Relaxed structures: Fd-3m Ge(110) on Fddd BaAu2P4(001)

4 cells of Ge(110) on 3 of BaAu2P4(001), with [001] along [110]; the film is strained by −0.2% and −3.7% in the plane and +1.6% along its normal. The learned potential PET-MAD placed the film on the substrate, for up to three pairs of terminations. DFT then relaxed up to 6 Å on each side of the interface, with the rest of the substrate held and the rest of the film rigid, and the same atoms of each slab alone.

The interface (Au30Ba15Ge88H8P60), relaxed in r2SCAN+rVV10:
201
Lattice="5.5135 0 0 -0.5301 15.772 0 0 0 64" pbc="T T F"
Au 1.675 5.246 7.493
Au 3.336 10.503 7.493
Au -0.517 15.761 7.493
P 5.386 2.303 7.698
P 1.831 2.925 7.676
P 1.534 7.561 7.698
P 3.492 8.183 7.676
P 3.195 12.818 7.698
P -0.36 13.44 7.676
Ba 4.431 5.254 9.287
Ba 0.578 10.511 9.287
Ba 2.239 15.769 9.287
P 0.238 1.708 11.04
P 1.428 3.551 11.041
P 1.899 6.966 11.04
P 3.09 8.809 11.041
P 3.561 12.223 11.04
P 4.751 14.066 11.041
Au 3.59 2.629 11.19
Au -0.262 7.886 11.19
Au 1.399 13.144 11.19
Au 2.757 0 12.897
Au 4.418 5.257 12.897
Au 0.566 10.515 12.897
P 0.591 0.924 13.078
P 1.07 4.333 13.078
P 2.252 6.182 13.078
P 2.731 9.591 13.078
P 3.913 11.439 13.078
P 4.393 14.848 13.078
Ba 3.587 2.629 14.789
Ba -0.265 7.886 14.789
Ba 1.396 13.143 14.789
P 1.059 0.285 16.5
P 0.602 4.972 16.5
P 2.72 5.542 16.5
P 2.263 10.23 16.5
P 4.381 10.8 16.5
P 3.924 15.487 16.5
Au 0.831 2.629 16.681
Au 2.492 7.886 16.681
Au 4.153 13.143 16.681
Au 3.587 2.629 18.362
Au -0.265 7.886 18.362
Au 1.396 13.143 18.362
P 3.816 0.285 18.543
P 3.359 4.972 18.543
P -0.036 5.542 18.543
P 5.02 10.23 18.543
P 1.625 10.8 18.543
P 1.167 15.487 18.543
Ba 0.831 2.629 20.254
Ba 2.492 7.886 20.254
Ba 4.153 13.143 20.254
P 3.348 0.924 21.966
P 3.827 4.333 21.966
P 5.009 6.182 21.966
P -0.025 9.591 21.966
P 1.156 11.439 21.966
P 1.636 14.848 21.966
Au 0 0 22.146
Au 1.661 5.257 22.146
Au 3.322 10.515 22.146
Au 0.831 2.629 23.828
Au 2.492 7.886 23.828
Au 4.153 13.143 23.828
P 2.996 1.705 24.009
P 4.178 3.553 24.009
P 4.657 6.962 24.009
P 0.326 8.81 24.009
P 0.805 12.219 24.009
P 1.987 14.067 24.009
Ba 0 0 25.72
Ba 1.661 5.257 25.72
Ba 3.322 10.515 25.72
P 2.528 2.344 27.431
P 4.647 2.914 27.431
P 4.189 7.601 27.431
P 0.794 8.171 27.431
P 0.337 12.858 27.431
P 2.455 13.428 27.431
Au 2.757 0 27.612
Au 4.418 5.257 27.612
Au 0.565 10.515 27.612
Au 5.462 0.028 29.214
Au 1.672 5.215 29.314
Au 3.426 10.501 29.25
P -0.436 13.498 29.425
P 5.294 2.336 29.453
P 1.902 2.882 29.474
P 1.441 7.533 29.468
P 3.55 8.175 29.477
P 3.026 12.8 29.464
Ba 2.144 15.701 31.114
Ba 4.394 4.795 31.268
Au -0.098 7.928 31.28
P 0.395 13.082 31.433
Ba 1.874 10.352 31.996
P 0.007 1.295 32.804
P 4.304 12.348 32.76
P 1.282 3.162 32.91
Au 3.429 2.303 32.989
P 4.123 8.247 33.288
Au 2.771 13.919 33.614
P 3.285 6.281 33.827
Ge 1.342 10.943 35.021
Ge -0.304 12.76 35.03
Ge -0.016 8.886 35.114
Ge 1.055 14.794 35.101
Ge 0.103 0.935 35.151
Ge 0.955 3.196 35.236
Ge 5.087 5.259 35.275
Ge 1.41 6.87 35.273
Ge 4.025 0.96 37.047
Ge 2.643 3.042 37.083
Ge 3.977 8.872 37.123
Ge 3.774 12.808 37.088
Ge 2.448 10.792 37.16
Ge 2.221 14.689 37.212
Ge 3.972 5.026 37.384
Ge 2.551 6.939 37.387
Ge 5.423 0.987 39.124
Ge 1.337 2.937 39.17
Ge -0.297 8.916 39.215
Ge 1.096 10.873 39.195
Ge -0.419 12.791 39.167
Ge 0.879 14.814 39.224
Ge -0.088 4.897 39.283
Ge 1.118 6.97 39.297
Ge 4.135 1.011 41.234
Ge 2.667 2.955 41.234
Ge 4.002 4.954 41.234
Ge 2.534 6.898 41.234
Ge 3.87 8.897 41.234
Ge 2.402 10.841 41.234
Ge 3.737 12.84 41.234
Ge 2.269 14.784 41.234
Ge -0.024 0.983 43.266
Ge 1.312 2.982 43.266
Ge -0.156 4.926 43.266
Ge 1.179 6.925 43.266
Ge -0.289 8.869 43.266
Ge 1.047 10.868 43.266
Ge -0.421 12.812 43.266
Ge 0.914 14.811 43.266
Ge 4.135 1.011 45.297
Ge 2.667 2.955 45.297
Ge 4.002 4.954 45.297
Ge 2.534 6.898 45.297
Ge 3.87 8.897 45.297
Ge 2.402 10.841 45.297
Ge 3.737 12.84 45.297
Ge 2.269 14.784 45.297
Ge -0.024 0.983 47.329
Ge 1.312 2.982 47.329
Ge -0.156 4.926 47.329
Ge 1.179 6.925 47.329
Ge -0.289 8.869 47.329
Ge 1.047 10.868 47.329
Ge -0.421 12.812 47.329
Ge 0.914 14.811 47.329
Ge 4.135 1.011 49.361
Ge 2.667 2.955 49.361
Ge 4.002 4.954 49.361
Ge 2.534 6.898 49.361
Ge 3.87 8.897 49.361
Ge 2.402 10.841 49.361
Ge 3.737 12.84 49.361
Ge 2.269 14.784 49.361
Ge -0.023 0.985 51.388
Ge 1.314 2.984 51.389
Ge -0.156 4.928 51.388
Ge 1.181 6.927 51.389
Ge -0.288 8.871 51.388
Ge 1.049 10.87 51.389
Ge -0.421 12.814 51.388
Ge 0.916 14.813 51.389
Ge 4.139 1.014 53.419
Ge 2.663 2.957 53.42
Ge 4.007 4.957 53.419
Ge 2.53 6.9 53.42
Ge 3.874 8.9 53.419
Ge 2.398 10.843 53.42
Ge 3.742 12.843 53.419
Ge 2.265 14.786 53.42
Ge -0.015 0.985 55.436
Ge 1.304 2.993 55.437
Ge -0.147 4.928 55.436
Ge 1.171 6.936 55.437
Ge -0.28 8.871 55.436
Ge 1.038 10.879 55.437
Ge -0.412 12.814 55.436
Ge 0.906 14.822 55.437
H 4.549 0.936 56.645
H 2.257 3.04 56.644
H 4.417 4.879 56.645
H 2.125 6.983 56.644
H 4.284 8.822 56.645
H 1.992 10.926 56.644
H 4.152 12.765 56.645
H 1.86 14.869 56.644

The strained slab of Fd-3m Ge(110) alone (Ge88H8), relaxed in r2SCAN+rVV10:
96
Lattice="5.5135 0 0 -0.5301 15.772 0 0 0 35.84" pbc="T T F"
Ge 5.106 0.687 6.987
Ge 4.973 4.63 6.987
Ge 4.841 8.573 6.987
Ge 4.708 12.516 6.987
Ge 0.746 2.68 7.793
Ge 0.613 6.623 7.793
Ge 0.481 10.566 7.793
Ge 0.348 14.509 7.793
Ge 4.084 0.882 9.313
Ge 3.951 4.825 9.313
Ge 3.819 8.768 9.313
Ge 3.686 12.711 9.313
Ge 2.571 2.803 9.391
Ge 2.438 6.746 9.391
Ge 2.306 10.689 9.391
Ge 2.173 14.632 9.392
Ge 5.388 0.814 11.398
Ge 1.222 2.82 11.439
Ge 5.256 4.757 11.398
Ge 1.089 6.763 11.439
Ge 5.123 8.7 11.398
Ge 0.957 10.706 11.439
Ge 4.991 12.643 11.398
Ge 0.824 14.649 11.439
Ge 4.054 0.84 13.453
Ge 2.586 2.784 13.453
Ge 3.922 4.783 13.453
Ge 2.454 6.727 13.453
Ge 3.789 8.726 13.453
Ge 2.321 10.67 13.453
Ge 3.657 12.669 13.453
Ge 2.188 14.613 13.453
Ge 5.409 0.812 15.485
Ge 1.231 2.811 15.485
Ge 5.277 4.755 15.485
Ge 1.099 6.754 15.485
Ge 5.144 8.698 15.485
Ge 0.966 10.697 15.485
Ge 5.011 12.641 15.485
Ge 0.834 14.64 15.485
Ge 4.054 0.84 17.517
Ge 2.586 2.784 17.517
Ge 3.922 4.783 17.517
Ge 2.454 6.727 17.517
Ge 3.789 8.726 17.517
Ge 2.321 10.67 17.517
Ge 3.657 12.669 17.517
Ge 2.188 14.613 17.517
Ge 5.409 0.812 19.548
Ge 1.231 2.811 19.549
Ge 5.277 4.755 19.548
Ge 1.099 6.754 19.549
Ge 5.144 8.698 19.548
Ge 0.966 10.697 19.549
Ge 5.011 12.641 19.548
Ge 0.834 14.64 19.549
Ge 4.054 0.84 21.58
Ge 2.586 2.784 21.58
Ge 3.922 4.783 21.58
Ge 2.454 6.727 21.58
Ge 3.789 8.726 21.58
Ge 2.321 10.67 21.58
Ge 3.657 12.669 21.58
Ge 2.188 14.613 21.58
Ge 5.41 0.814 23.607
Ge 1.233 2.813 23.608
Ge 5.277 4.757 23.607
Ge 1.101 6.756 23.608
Ge 5.145 8.7 23.607
Ge 0.968 10.699 23.608
Ge 5.012 12.643 23.607
Ge 0.836 14.642 23.608
Ge 4.059 0.843 25.638
Ge 2.582 2.786 25.639
Ge 3.926 4.786 25.638
Ge 2.45 6.729 25.639
Ge 3.793 8.729 25.638
Ge 2.317 10.672 25.639
Ge 3.661 12.672 25.638
Ge 2.185 14.615 25.639
Ge 5.418 0.814 27.655
Ge 1.223 2.822 27.657
Ge 5.286 4.757 27.655
Ge 1.09 6.765 27.657
Ge 5.153 8.7 27.655
Ge 0.958 10.708 27.657
Ge 5.021 12.643 27.655
Ge 0.825 14.651 27.657
H 4.469 0.765 28.864
H 2.177 2.869 28.863
H 4.336 4.708 28.864
H 2.044 6.812 28.863
H 4.204 8.651 28.864
H 1.912 10.755 28.863
H 4.071 12.594 28.864
H 1.779 14.698 28.863
